Relaxed structures from a DFT study of a regular Si-O bond near the interface of amorphous SiO2 on amorphous InGaZnO4 (model 2)

They can include metastable forms and reference structures, such as a clean host or a free molecule. Learned potentials proposed many of the starting structures, and made any amorphous part.

A reaction's end (Ga20H2In20O150Si35Zn20), relaxed in HSE06:
247
Lattice="11 0 0 0 11 0 0 0 26.7144" pbc="T T T"
In 8.335 5.686 0.044
O 6.946 1.399 0.123
In 10.997 9.04 0.079
O 3.533 9.068 0.125
Zn 9.006 1.144 0.203
O 7.222 3.891 0.52
Zn 10.699 3.511 0.618
O 6.716 6.867 0.73
Zn 5.874 0.096 0.935
O 6.817 9.436 0.908
O 9.745 10.554 0.981
Ga 2.544 10.538 1.104
Zn 2.682 7.58 1.226
O 9.783 7.862 1.352
O 9.49 2.393 1.744
Zn 2.329 2.584 1.727
O 3.98 6.269 1.708
O 4.23 0.029 1.798
O 1.466 9.184 1.807
O 0.972 4.082 2.027
O 9.046 5.33 2.051
O 1.632 0.867 2.151
Zn 10.722 6.534 2.329
In 8.511 9.238 2.268
Zn 10.554 0.756 2.425
In 7.895 3.429 2.588
In 5.742 6.662 2.592
O 1.504 6.841 2.936
O 3.506 3.357 2.971
In 2.862 5.279 3.2
O 6.599 2.028 3.387
O 7.47 7.646 3.449
Ga 4.555 10.277 3.478
O 8.924 10.823 3.532
O 6.758 5.077 3.639
Ga 1.634 8.597 3.632
O 3.53 8.773 3.726
In 0.085 3.633 3.837
Ga 8.496 5.986 3.797
O 6.351 10.201 3.77
Zn 4.798 2.414 4.017
O 0.151 1.654 4.22
Zn 1.907 0.834 4.261
Ga 7.355 0.674 4.42
O 9.149 4.058 4.371
O 4.446 6.277 4.417
O 10.078 6.697 4.401
O 3.854 0.637 4.506
O 0.916 10.017 4.61
Zn 10.084 0.114 5.137
O 1.544 4.666 5.083
Zn 6.88 8.69 5.113
Ga 5.736 5.155 5.324
Ga 3.713 7.73 5.456
O 1.783 7.794 5.539
O 8.615 1.346 5.642
O 4.561 3.676 5.584
O 5.027 9.021 5.972
Ga 2.769 3.644 6.136
In 0.247 6.361 6.103
O 6.635 6.727 6.133
O 8.303 9.57 6.104
O 6.163 0.97 6.25
O 2.34 1.839 6.266
In 9.008 3.247 6.382
O 7.043 4.227 6.401
In 4.308 0.073 6.518
Ga 1.091 9.5 6.457
O 10.996 10.992 6.91
O 3.947 6.699 7.032
O 9.543 5.317 7.081
Zn 7.853 0.387 7.282
Zn 6.155 2.695 7.272
Ga 7.732 5.795 7.316
O 2.692 9.897 7.262
Ga 0.879 1.513 7.397
O 10.854 3.03 7.373
O 10.866 8.341 7.434
Zn 5.55 7.747 7.492
Ga 9.044 8.839 7.575
O 2.808 4.138 7.892
O 8.043 2.279 8.127
O 1.042 6.106 8.159
O 8.209 7.395 8.338
Ga 2.947 5.973 8.363
O 4.402 0.624 8.589
Zn 10.916 4.542 8.592
O 8.365 10.118 8.783
Zn 3.318 2.527 8.876
O 5.397 3.078 9.003
O 1.635 1.482 9.076
O 7.173 5.264 9.059
O 5.415 8.744 9.056
Ga 0.64 7.826 9.218
In 3.541 9.707 9.166
O 2.548 7.745 9.535
Ga 8.594 2.702 9.806
O 4.153 5.769 9.806
Ga 8.687 6.193 9.815
Ga 5.639 4.663 9.912
O 0.48 9.576 10.037
Zn 9.814 10.578 10.026
O 9.48 4.395 10.125
O 9.947 1.513 10.181
O 10.3 7.086 10.225
In 7.025 8.975 10.29
In 5.279 1.359 10.397
Ga 0.677 1.993 10.528
O 3.7 2.644 10.852
O 1.036 3.784 10.908
O 3.467 10.56 11.047
O 7.347 2.162 11.096
Ga 3.676 7.071 11.135
O 7.852 7.146 11.172
O 6.085 10.649 11.281
O 8.704 9.743 11.524
Ga 2.738 3.892 11.689
O 5.92 4.757 11.738
In 1.552 10.099 11.731
Zn 10.568 4.675 11.914
O 5.271 7.865 11.875
O 0.91 1.087 12.099
O 2.988 5.665 12.245
In 9.632 7.954 12.241
O 2.681 8.252 12.261
In 7.61 0.406 12.43
Zn 6.911 3.394 12.671
In 4.372 9.639 12.737
O 10.749 6.315 12.827
In 6.665 6.429 12.764
Zn 1.44 7.045 13.166
O 0.292 9.052 13.289
O 6.191 1.829 13.489
O 2.61 3.41 13.462
O 10.339 3.462 13.63
O 8.069 4.723 13.552
O 8.14 7.58 13.826
O 2.432 10.466 13.781
O 8.95 0.685 13.858
In 0.951 2.104 13.873
O 5.596 10.464 14.151
In 3.462 5.084 14.271
O 5.269 6.22 14.41
Si 1.126 9.846 14.468
Si 9.162 4.085 14.589
Si 5.625 0.966 14.746
O 0.153 0.053 14.977
O 2.176 6.524 15.047
Si 9.517 10.957 15.144
O 4.178 1.507 15.239
O 8.974 9.466 15.349
O 8.304 3.003 15.441
Si 8.148 8.095 15.357
O 4.026 8.232 15.634
O 1.656 2.381 15.717
Si 5.292 7.226 15.713
O 1.432 8.916 15.745
O 9.83 5.005 15.769
O 6.586 8.146 15.802
O 6.613 1.105 16.035
Si 2.515 7.77 16.04
Si 3.178 2.381 16.128
O 3.883 3.96 16.142
O 9.194 0.762 16.498
Si 7.987 1.826 16.491
O 8.82 7.207 16.504
H 1.17 4.44 16.731
O 5.089 6.196 16.946
Si 9.366 5.822 17.093
H 1.432 4.932 17.219
Si 4.653 4.716 17.415
O 2.524 7.49 17.614
O 3.182 1.95 17.672
O 5.917 3.857 17.833
O 8.222 5.033 17.914
O 7.963 2.386 18.004
O 10.496 6.194 18.185
O 0.773 0.772 18.419
Si 7.387 3.796 18.511
O 3.657 4.811 18.654
Si 2.046 1.754 18.795
Si 2.571 7.9 19.177
O 1.427 3.157 19.29
O 9.891 9.77 19.268
O 2.984 9.436 19.426
Si 10.878 0.046 19.572
Si 10.848 6.543 19.729
O 1.135 7.509 19.771
O 2.928 1.05 19.96
O 3.656 7.036 19.983
O 7.339 3.832 20.117
Si 3.808 5.449 20.142
O 9.947 1.131 20.354
O 0.135 5.134 20.494
O 9.711 7.432 20.476
Si 2.579 10.577 20.511
Si 9.314 8.995 20.616
O 0.984 10.503 20.635
Si 1.275 3.989 20.667
O 5.264 5.251 20.733
O 2.663 4.75 21.028
O 7.724 9.059 20.968
Si 6.491 4.437 21.358
Si 9.415 0.596 21.796
O 1.005 2.881 21.807
O 9.843 9.988 21.842
O 7.796 0.541 21.905
O 3.226 10.426 21.952
O 5.86 3.251 22.246
O 7.372 5.454 22.213
Si 7.276 10.014 22.23
O 5.687 9.878 22.319
O 10.051 1.53 22.94
Si 4.421 10.595 22.999
Si 0.469 2.276 23.193
O 4.854 1.104 23.346
O 9.628 4.99 23.399
O 8.806 7.393 23.363
Si 8.261 5.866 23.494
Si 5.292 2.624 23.599
O 7.873 9.726 23.718
O 1.385 1.226 24.034
O 3.943 3.359 24.171
O 0.471 3.489 24.241
O 0.94 6.01 24.29
Si 8.882 8.642 24.39
O 3.924 9.907 24.359
Si 10.776 4.903 24.504
O 6.441 2.791 24.738
O 3.221 7.357 24.792
O 7.527 5.604 24.877
O 10.316 9.133 24.857
Si 2.064 6.385 25.389
Si 4.013 8.658 25.364
O 5.591 8.305 25.463
Si 1.205 1.282 25.658
Si 3.458 3.529 25.7
O 8.17 8.142 25.788
O 2.775 4.975 25.9
O 10.211 4.915 26.042
O 10.784 1.837 26.188
O 2.367 2.389 26.248
O 1.542 10.829 26.265
Si 6.343 2.86 26.357
Si 6.753 8.214 26.547
O 1.321 7.154 26.595
O 4.748 3.163 26.651

A reaction's end (Ga20H2In20O150Si35Zn20), relaxed in HSE06:
247
Lattice="11 0 0 0 11 0 0 0 26.7144" pbc="T T T"
In 8.416 5.743 0.092
In 0.029 9.061 0.058
O 3.545 9.097 0.087
Zn 9.052 1.171 0.208
O 6.994 1.451 0.186
Zn 10.754 3.523 0.616
O 7.243 3.96 0.584
O 6.766 6.917 0.732
O 6.838 9.476 0.913
Zn 5.908 0.141 0.967
O 9.786 10.571 0.981
Ga 2.568 10.562 1.085
Zn 2.713 7.61 1.21
O 9.795 7.862 1.311
O 9.531 2.425 1.748
Zn 2.372 2.599 1.736
O 4.009 6.301 1.706
O 4.25 0.04 1.799
O 1.492 9.204 1.791
O 1.017 4.096 2.034
O 1.665 0.886 2.147
O 9.103 5.356 2.083
Zn 10.749 6.576 2.344
In 8.539 9.256 2.251
Zn 10.591 0.776 2.422
In 7.932 3.452 2.608
In 5.775 6.685 2.583
O 1.53 6.872 2.932
O 3.542 3.382 2.984
In 2.884 5.304 3.189
O 6.624 2.055 3.396
O 7.499 7.674 3.444
Ga 4.57 10.3 3.486
O 8.941 10.844 3.519
Ga 1.66 8.626 3.626
O 6.788 5.111 3.651
O 3.55 8.793 3.729
In 0.108 3.654 3.837
Ga 8.522 6.02 3.816
O 6.366 10.228 3.778
Zn 4.824 2.43 4.043
O 0.161 1.673 4.207
Zn 1.93 0.864 4.268
Ga 7.382 0.692 4.41
O 9.176 4.093 4.39
O 4.462 6.302 4.423
O 10.098 6.743 4.417
O 3.882 0.653 4.524
O 0.938 10.042 4.602
Zn 10.09 0.134 5.128
O 1.557 4.709 5.076
Zn 6.895 8.71 5.11
Ga 5.754 5.188 5.327
O 1.798 7.819 5.545
Ga 3.725 7.75 5.463
O 8.626 1.38 5.639
O 4.583 3.705 5.593
O 5.039 9.043 5.975
Ga 2.784 3.682 6.112
In 0.257 6.393 6.122
O 6.643 6.774 6.14
O 8.327 9.595 6.079
O 2.326 1.887 6.196
O 6.165 1.01 6.281
In 9.004 3.296 6.391
O 7.04 4.272 6.425
In 4.338 0.076 6.545
Ga 1.106 9.527 6.452
O 0.009 0.024 6.892
O 9.536 5.384 7.118
O 3.953 6.736 7.059
Zn 7.859 0.44 7.278
Ga 0.879 1.568 7.335
Zn 6.141 2.736 7.315
Ga 7.722 5.845 7.337
O 2.704 9.916 7.271
O 10.865 3.097 7.357
O 10.875 8.369 7.437
Zn 5.547 7.793 7.509
Ga 9.057 8.87 7.554
O 2.834 4.158 7.871
O 8.016 2.344 8.106
O 1.063 6.149 8.187
Ga 2.959 5.977 8.374
O 8.17 7.476 8.376
O 4.403 0.642 8.631
Zn 10.934 4.578 8.638
O 8.393 10.171 8.75
Zn 3.354 2.566 8.874
O 1.681 1.512 8.986
O 5.411 3.07 9.088
O 7.125 5.34 9.072
O 5.4 8.798 9.071
Ga 0.643 7.855 9.241
In 3.502 9.751 9.199
O 2.559 7.781 9.614
Ga 8.581 2.742 9.781
Ga 8.662 6.231 9.84
Ga 5.619 4.691 9.941
O 4.093 5.744 9.858
O 9.957 1.554 9.971
O 0.557 9.614 10.02
Zn 9.893 10.611 9.962
O 9.432 4.439 10.127
O 10.268 7.147 10.221
In 7.092 9.006 10.198
Ga 0.667 2.052 10.374
In 5.167 1.341 10.524
O 0.993 3.857 10.762
O 3.618 2.69 10.883
O 7.429 2.162 11.131
O 3.457 10.642 11.096
Ga 3.611 7.093 11.176
O 7.827 7.183 11.215
O 6.099 10.612 11.303
O 8.762 9.79 11.459
Ga 2.645 3.975 11.667
O 5.94 4.769 11.753
In 1.524 10.138 11.804
O 0.724 1.087 11.901
Zn 10.542 4.649 11.914
O 5.237 7.818 11.861
In 7.696 0.427 12.339
O 2.923 5.722 12.292
In 9.584 7.946 12.275
O 2.669 8.363 12.372
In 4.483 9.614 12.638
Zn 6.885 3.385 12.69
O 10.737 6.301 12.8
In 6.622 6.425 12.814
Zn 1.395 7.09 13.22
O 5.987 1.793 13.265
O 0.143 9.047 13.29
O 2.337 3.503 13.419
O 10.205 3.323 13.477
In 0.87 1.956 13.725
O 7.987 4.648 13.694
O 8.127 7.504 13.91
O 1.886 10.847 13.867
O 8.173 0.059 14.21
O 5.133 10.567 14.271
In 3.342 5.056 14.358
O 5.11 6.292 14.387
Si 0.748 9.938 14.538
Si 5.315 1.117 14.585
Si 9.183 3.974 14.586
O 3.902 1.854 14.951
O 2.08 6.567 15.093
O 10.622 10.957 15.103
Si 9.063 10.651 15.45
O 8.467 2.824 15.492
Si 8.059 7.824 15.503
O 3.885 8.371 15.525
O 1.243 2.176 15.663
O 10.011 4.891 15.675
Si 5.125 7.346 15.652
O 1.279 8.979 15.712
O 6.492 8.153 15.768
O 8.99 9.086 15.828
O 6.216 1.495 15.909
Si 2.77 2.433 15.937
H 2.881 3.968 15.967
Si 2.406 7.879 16.014
H 5.488 3.107 16.226
O 5.23 4.044 16.164
Si 7.692 1.838 16.505
O 8.468 6.672 16.559
O 8.585 0.516 16.73
O 4.839 6.44 16.949
Si 9.59 5.619 17.073
O 3.073 1.955 17.435
Si 5.188 4.975 17.495
O 2.46 7.67 17.593
O 7.416 2.507 17.952
O 10.695 6.387 17.997
O 9.072 4.506 18.131
O 6.604 5.009 18.216
O 0.779 0.694 18.31
Si 2.04 1.702 18.64
O 4.065 4.549 18.57
Si 7.69 3.916 18.688
O 1.409 3.092 19.159
Si 2.675 7.866 19.174
O 9.952 9.721 19.217
Si 10.937 10.994 19.509
Si 10.957 6.564 19.612
O 3.17 9.348 19.569
O 3.002 1.01 19.741
O 3.78 6.861 19.754
O 1.262 7.481 19.836
Si 3.95 5.289 20.023
O 10.01 1.095 20.275
O 7.564 3.79 20.287
O 0.182 5.11 20.316
O 9.778 7.396 20.374
Si 1.294 3.944 20.525
Si 2.679 10.604 20.464
Si 9.369 8.953 20.563
O 1.079 10.497 20.556
O 2.715 4.656 20.827
O 5.313 5.135 20.82
O 7.782 9.014 20.936
Si 6.588 4.399 21.439
Si 9.475 0.569 21.72
O 1.029 2.889 21.724
O 7.856 0.517 21.805
O 9.912 9.961 21.773
O 3.301 10.68 21.925
Si 7.317 10.007 22.165
O 5.996 3.176 22.306
O 7.36 5.495 22.301
O 5.722 9.898 22.251
O 10.104 1.51 22.862
Si 4.492 10.63 22.989
Si 0.509 2.282 23.122
O 9.65 5.018 23.404
O 8.857 7.428 23.37
O 5.013 1.066 23.501
Si 8.3 5.911 23.537
Si 5.4 2.612 23.67
O 7.912 9.76 23.661
O 1.419 1.248 23.999
O 4.027 3.348 24.187
O 0.489 3.491 24.175
O 0.981 6.005 24.283
O 3.923 9.851 24.268
Si 8.916 8.697 24.372
Si 10.811 4.902 24.49
O 6.53 2.86 24.811
O 3.269 7.335 24.795
O 10.352 9.192 24.838
O 7.6 5.675 24.94
Si 4.039 8.661 25.336
Si 2.1 6.38 25.387
O 5.621 8.341 25.458
Si 1.234 1.304 25.624
Si 3.506 3.529 25.704
O 8.198 8.239 25.777
O 2.81 4.968 25.898
O 10.263 4.91 26.036
O 10.817 1.861 26.168
O 2.405 2.393 26.229
O 1.566 10.853 26.244
Si 6.389 2.911 26.423
Si 6.786 8.261 26.54
O 1.354 7.162 26.583
O 4.78 3.177 26.684

A reaction's end (Ga20H2In20O150Si35Zn20), relaxed in r2SCAN:
247
Lattice="11 0 0 0 11 0 0 0 26.7144" pbc="T T T"
O 6.986 1.444 0.15
In 8.391 5.781 0.087
In 10.993 9.03 0.072
Zn 9.023 1.155 0.235
O 3.523 9.05 0.155
O 7.248 3.945 0.527
Zn 10.721 3.516 0.615
O 6.7 6.905 0.74
O 6.798 9.484 0.906
Zn 5.9 0.175 0.998
O 9.743 10.543 0.994
Ga 2.544 10.517 1.11
Zn 2.66 7.559 1.241
O 9.729 7.808 1.299
Zn 2.35 2.546 1.723
O 3.953 6.235 1.685
O 4.228 0.047 1.797
O 9.535 2.406 1.788
O 1.438 9.173 1.814
O 1.015 4.071 2.015
O 9.069 5.325 2.091
O 1.622 0.846 2.159
In 8.485 9.227 2.269
Zn 10.561 0.724 2.447
Zn 10.698 6.553 2.357
In 7.886 3.433 2.581
In 5.713 6.656 2.59
O 1.48 6.829 2.939
O 3.531 3.323 2.958
In 2.83 5.238 3.183
O 6.595 1.992 3.352
O 7.461 7.636 3.454
Ga 4.558 10.256 3.464
O 8.93 10.817 3.539
O 6.743 5.061 3.637
Ga 1.621 8.585 3.638
O 3.527 8.749 3.703
In 0.051 3.606 3.792
Ga 8.481 5.979 3.834
O 6.359 10.185 3.753
Zn 4.811 2.39 4.014
O 0.153 1.635 4.247
Zn 1.911 0.828 4.265
Ga 7.352 0.665 4.429
O 9.136 4.067 4.4
O 4.429 6.252 4.411
O 10.057 6.734 4.423
O 3.853 0.622 4.487
O 0.908 10.011 4.614
Zn 10.077 0.092 5.148
O 1.533 4.638 5.071
Zn 6.877 8.677 5.111
Ga 5.72 5.137 5.325
Ga 3.71 7.711 5.449
O 1.784 7.774 5.539
O 8.624 1.343 5.646
O 4.558 3.638 5.589
O 5.022 9.009 5.959
Ga 2.756 3.615 6.125
In 0.238 6.33 6.114
O 6.642 6.727 6.117
O 8.299 9.568 6.094
O 6.169 0.961 6.223
O 2.351 1.797 6.271
In 9.024 3.244 6.408
O 7.032 4.22 6.401
In 4.295 0.071 6.504
Ga 1.079 9.477 6.458
O 10.973 10.966 6.928
O 3.97 6.667 7.021
O 9.542 5.305 7.118
Zn 7.852 0.385 7.284
Zn 6.14 2.683 7.256
Ga 7.725 5.789 7.316
O 2.681 9.881 7.252
Ga 0.88 1.481 7.404
O 10.878 3.017 7.409
O 10.857 8.313 7.432
Zn 5.561 7.741 7.482
Ga 9.038 8.833 7.571
O 2.796 4.11 7.886
O 8.031 2.268 8.125
O 1.056 6.09 8.17
Ga 2.961 5.948 8.351
O 8.191 7.398 8.35
O 4.414 0.615 8.574
Zn 10.986 4.504 8.659
O 8.362 10.121 8.779
Zn 3.33 2.5 8.853
O 5.392 3.059 8.991
O 5.408 8.73 9.046
O 1.658 1.428 9.076
O 7.181 5.237 9.061
Ga 0.651 7.809 9.212
In 3.532 9.707 9.159
O 2.563 7.74 9.53
Ga 8.588 2.695 9.804
O 4.157 5.747 9.799
Ga 8.703 6.168 9.808
Ga 5.642 4.639 9.909
O 0.49 9.568 10.017
Zn 9.824 10.571 10.009
O 9.484 4.378 10.142
O 9.95 1.504 10.16
O 10.321 7.06 10.225
In 7.029 8.944 10.285
In 5.267 1.336 10.412
Ga 0.683 1.991 10.503
O 3.678 2.632 10.835
O 1.034 3.806 10.831
O 3.49 10.593 11.043
O 7.342 2.152 11.092
Ga 3.694 7.077 11.113
O 7.875 7.119 11.171
O 6.091 10.621 11.297
O 8.726 9.736 11.515
Ga 2.735 3.91 11.649
O 5.897 4.737 11.741
In 1.565 10.109 11.718
Zn 10.574 4.675 11.902
O 5.298 7.861 11.852
O 0.904 1.093 12.08
O 2.979 5.681 12.224
In 9.654 7.944 12.236
O 2.705 8.266 12.252
In 7.63 0.396 12.428
Zn 6.919 3.387 12.662
In 4.4 9.645 12.737
O 10.772 6.299 12.842
In 6.682 6.412 12.761
Zn 1.463 7.045 13.145
O 0.306 9.056 13.283
O 2.595 3.412 13.423
O 6.188 1.832 13.481
O 8.077 4.74 13.514
O 10.347 3.48 13.615
O 8.996 0.749 13.828
O 8.158 7.584 13.822
O 2.448 10.484 13.777
In 0.946 2.096 13.864
O 5.63 10.461 14.17
In 3.467 5.075 14.252
O 5.277 6.22 14.4
Si 1.142 9.852 14.463
Si 9.168 4.111 14.569
Si 5.633 0.973 14.75
O 0.171 0.066 14.972
O 2.181 6.525 15.038
Si 9.53 0 15.123
O 4.176 1.499 15.238
Si 8.161 8.122 15.346
O 8.943 9.522 15.312
O 8.288 3.04 15.417
O 4.034 8.239 15.625
O 1.653 2.402 15.71
Si 5.299 7.227 15.706
O 1.44 8.925 15.745
O 9.824 5.036 15.754
O 6.6 8.139 15.803
O 6.623 1.134 16.041
Si 2.521 7.771 16.035
Si 3.176 2.383 16.125
O 3.89 3.959 16.132
O 9.216 0.811 16.477
Si 7.999 1.867 16.483
O 8.878 7.271 16.499
H 1.193 4.481 16.71
O 5.09 6.199 16.944
Si 9.364 5.857 17.081
H 1.453 4.94 17.227
Si 4.646 4.721 17.414
O 2.528 7.496 17.614
O 3.172 1.956 17.671
O 5.903 3.855 17.857
O 8.18 5.093 17.878
O 7.993 2.437 17.994
O 10.492 6.183 18.194
O 0.756 0.774 18.414
Si 7.389 3.836 18.507
O 3.635 4.817 18.645
Si 2.03 1.761 18.791
Si 2.565 7.906 19.181
O 1.404 3.166 19.283
O 9.872 9.771 19.276
O 2.979 9.444 19.44
Si 10.861 0.05 19.573
Si 10.839 6.544 19.739
O 1.123 7.518 19.774
O 2.91 1.064 19.964
O 3.647 7.036 19.989
O 7.367 3.872 20.118
Si 3.8 5.446 20.139
O 9.933 1.138 20.361
O 0.127 5.138 20.514
O 9.694 7.429 20.486
Si 2.565 10.59 20.522
Si 9.296 8.994 20.63
O 0.968 10.506 20.639
Si 1.265 3.986 20.671
O 5.261 5.243 20.72
O 2.66 4.74 21.03
O 7.704 9.059 20.984
Si 6.495 4.447 21.363
Si 9.399 0.6 21.806
O 0.999 2.867 21.805
O 7.776 0.549 21.907
O 9.829 9.99 21.856
O 3.205 10.456 21.97
O 5.865 3.246 22.241
O 7.349 5.466 22.247
Si 7.248 10.023 22.241
O 5.659 9.879 22.337
O 10.039 1.531 22.955
Si 4.399 10.609 23.024
Si 0.466 2.27 23.199
O 4.86 1.111 23.377
O 9.623 4.993 23.405
O 8.802 7.407 23.369
Si 8.258 5.878 23.519
Si 5.304 2.637 23.61
O 7.852 9.744 23.728
O 1.386 1.217 24.038
O 3.953 3.376 24.183
O 0.477 3.487 24.246
O 0.94 6.014 24.285
Si 8.871 8.664 24.392
O 3.882 9.923 24.381
Si 10.778 4.903 24.507
O 6.461 2.817 24.744
O 3.217 7.355 24.81
O 10.314 9.158 24.845
O 7.549 5.628 24.919
Si 2.056 6.381 25.399
Si 3.998 8.666 25.38
O 5.583 8.334 25.452
Si 1.211 1.268 25.665
Si 3.466 3.53 25.717
O 8.16 8.175 25.797
O 2.754 4.965 25.918
O 10.23 4.918 26.055
O 10.79 1.833 26.203
O 2.386 2.366 26.256
O 1.538 10.808 26.269
Si 6.372 2.905 26.367
O 1.3 7.152 26.602
Si 6.735 8.254 26.551
O 4.767 3.181 26.665

A reaction's end (Ga20H2In20O150Si35Zn20), relaxed in r2SCAN:
247
Lattice="11 0 0 0 11 0 0 0 26.7144" pbc="T T T"
In 8.394 5.78 0.088
In 10.992 9.031 0.069
Zn 9.024 1.155 0.233
O 6.985 1.444 0.151
O 3.519 9.051 0.15
O 7.247 3.946 0.53
Zn 10.722 3.514 0.614
O 6.703 6.905 0.74
O 6.798 9.483 0.904
Zn 5.899 0.174 0.995
O 9.743 10.543 0.993
Ga 2.542 10.518 1.107
Zn 2.658 7.56 1.239
O 9.728 7.808 1.296
Zn 2.35 2.547 1.723
O 3.953 6.238 1.686
O 4.227 0.045 1.796
O 9.535 2.406 1.786
O 1.438 9.173 1.813
O 1.015 4.071 2.014
O 9.071 5.325 2.092
O 1.622 0.847 2.158
In 8.486 9.229 2.268
Zn 10.561 0.725 2.447
Zn 10.698 6.556 2.357
In 7.888 3.433 2.582
In 5.715 6.658 2.59
O 1.481 6.831 2.939
O 3.532 3.325 2.958
In 2.832 5.24 3.186
O 6.595 1.995 3.355
O 7.463 7.638 3.454
Ga 4.557 10.258 3.466
O 8.931 10.818 3.539
O 6.744 5.064 3.638
Ga 1.622 8.586 3.639
O 3.527 8.752 3.706
In 0.053 3.608 3.793
Ga 8.483 5.981 3.835
O 6.359 10.187 3.754
Zn 4.811 2.392 4.015
O 0.155 1.637 4.247
Zn 1.911 0.829 4.265
Ga 7.353 0.666 4.43
O 9.137 4.067 4.4
O 4.43 6.255 4.413
O 10.059 6.735 4.423
O 3.853 0.625 4.489
O 0.909 10.012 4.615
Zn 10.078 0.094 5.149
O 1.534 4.639 5.073
Zn 6.877 8.679 5.113
Ga 5.722 5.139 5.326
Ga 3.711 7.713 5.452
O 1.784 7.776 5.541
O 8.624 1.345 5.647
O 4.558 3.641 5.59
O 5.023 9.012 5.961
Ga 2.757 3.616 6.128
In 0.239 6.332 6.117
O 6.641 6.73 6.119
O 8.3 9.57 6.096
O 6.168 0.963 6.227
O 2.353 1.798 6.277
In 9.026 3.246 6.41
O 7.033 4.222 6.403
In 4.294 0.074 6.508
Ga 1.08 9.479 6.46
O 10.975 10.969 6.928
O 3.969 6.672 7.027
O 9.543 5.307 7.118
Zn 7.851 0.388 7.286
Zn 6.141 2.686 7.259
Ga 7.726 5.792 7.318
O 2.682 9.883 7.257
Ga 0.88 1.482 7.409
O 10.88 3.019 7.411
O 10.858 8.317 7.436
Zn 5.562 7.745 7.486
Ga 9.039 8.837 7.573
O 2.797 4.112 7.889
O 8.033 2.271 8.127
O 1.057 6.094 8.175
Ga 2.961 5.95 8.357
O 8.193 7.4 8.351
O 4.413 0.617 8.58
Zn 10.989 4.505 8.663
O 8.361 10.124 8.781
Zn 3.33 2.5 8.855
O 5.393 3.063 8.993
O 1.657 1.43 9.082
O 7.179 5.243 9.063
O 5.408 8.733 9.051
Ga 0.65 7.813 9.218
In 3.531 9.711 9.166
O 2.562 7.745 9.541
Ga 8.59 2.698 9.807
O 4.151 5.748 9.808
Ga 8.701 6.173 9.81
Ga 5.641 4.644 9.912
O 0.488 9.571 10.025
Zn 9.823 10.575 10.013
O 9.483 4.383 10.143
O 9.951 1.508 10.166
O 10.319 7.062 10.231
In 7.027 8.951 10.291
In 5.269 1.341 10.417
Ga 0.685 1.993 10.512
O 3.678 2.635 10.836
O 1.036 3.812 10.829
O 7.343 2.156 11.095
Ga 3.688 7.082 11.123
O 3.484 10.59 11.052
O 7.872 7.125 11.173
O 6.088 10.625 11.306
O 8.723 9.741 11.518
Ga 2.736 3.914 11.65
O 5.897 4.74 11.744
In 1.56 10.113 11.728
Zn 10.575 4.679 11.902
O 5.292 7.864 11.862
O 0.906 1.1 12.092
O 2.975 5.684 12.233
In 9.654 7.949 12.239
O 2.697 8.266 12.271
In 7.629 0.401 12.434
Zn 6.919 3.392 12.665
O 10.771 6.302 12.848
In 6.681 6.416 12.763
In 4.393 9.647 12.75
Zn 1.461 7.041 13.162
O 0.297 9.067 13.29
O 2.604 3.409 13.422
O 6.183 1.838 13.481
O 8.081 4.743 13.515
O 10.344 3.473 13.601
O 8.995 0.737 13.836
O 8.159 7.586 13.824
O 2.442 10.491 13.789
In 0.952 2.104 13.88
O 5.609 10.474 14.185
In 3.468 5.075 14.255
O 5.282 6.214 14.407
Si 1.137 9.855 14.473
Si 9.174 4.107 14.563
Si 5.617 0.99 14.753
O 0.171 0.07 14.993
O 2.17 6.498 15.072
Si 9.528 10.995 15.135
O 4.159 1.529 15.232
O 8.956 9.511 15.325
O 8.293 3.037 15.413
Si 8.167 8.116 15.351
O 4.027 8.233 15.606
O 1.639 2.47 15.727
O 9.847 5.022 15.746
Si 5.3 7.232 15.704
O 1.435 8.912 15.744
O 6.603 8.143 15.803
O 6.604 1.155 16.045
Si 2.521 7.764 16.043
Si 3.164 2.409 16.132
O 3.879 3.981 16.15
O 9.197 0.804 16.485
Si 7.99 1.872 16.484
O 8.882 7.253 16.497
O 5.09 6.219 16.953
Si 9.393 5.844 17.072
Si 4.648 4.741 17.424
O 2.547 7.512 17.624
O 3.166 1.948 17.669
O 5.913 3.884 17.859
O 8.215 5.092 17.892
O 7.994 2.446 17.992
O 10.55 6.16 18.159
O 0.742 0.779 18.404
Si 7.399 3.846 18.511
O 3.629 4.828 18.647
Si 2.011 1.77 18.781
Si 2.571 7.915 19.191
O 1.391 3.184 19.255
O 9.861 9.771 19.259
H 5.501 0.95 19.397
O 2.989 9.452 19.452
Si 10.852 0.048 19.562
H 6.162 0.943 19.737
Si 10.85 6.543 19.714
O 1.123 7.531 19.771
O 2.88 1.08 19.966
O 3.641 7.038 20.008
O 7.372 3.879 20.122
Si 3.793 5.447 20.145
O 9.924 1.132 20.355
O 9.683 7.421 20.437
O 0.124 5.145 20.508
Si 2.557 10.601 20.523
Si 9.287 8.985 20.607
O 0.959 10.5 20.626
Si 1.256 3.986 20.657
O 5.255 5.236 20.722
O 2.653 4.731 21.029
O 7.696 9.049 20.971
Si 6.493 4.447 21.365
Si 9.397 0.586 21.799
O 0.985 2.859 21.785
O 9.824 9.974 21.838
O 7.774 0.538 21.9
O 3.197 10.48 21.972
O 5.872 3.242 22.242
O 7.341 5.471 22.25
Si 7.241 10.012 22.23
O 5.651 9.873 22.327
O 10.041 1.514 22.948
Si 4.399 10.61 23.021
Si 0.464 2.264 23.186
O 4.873 1.107 23.384
O 9.618 4.986 23.402
O 8.809 7.403 23.367
Si 8.256 5.876 23.518
Si 5.309 2.634 23.611
O 7.846 9.734 23.717
O 1.387 1.217 24.031
O 3.957 3.372 24.181
O 0.476 3.484 24.23
O 0.937 6.011 24.283
Si 8.87 8.662 24.387
O 3.881 9.918 24.375
Si 10.776 4.897 24.501
O 6.464 2.821 24.747
O 3.213 7.354 24.807
O 10.31 9.163 24.842
O 7.55 5.631 24.921
Si 2.053 6.379 25.396
Si 3.996 8.664 25.377
O 5.58 8.33 25.453
Si 1.21 1.268 25.659
Si 3.466 3.528 25.714
O 8.158 8.176 25.792
O 2.754 4.963 25.914
O 10.229 4.91 26.049
O 10.789 1.834 26.196
O 2.385 2.365 26.251
O 1.536 10.809 26.265
Si 6.372 2.906 26.369
Si 6.735 8.253 26.549
O 1.298 7.15 26.599
O 4.766 3.181 26.664
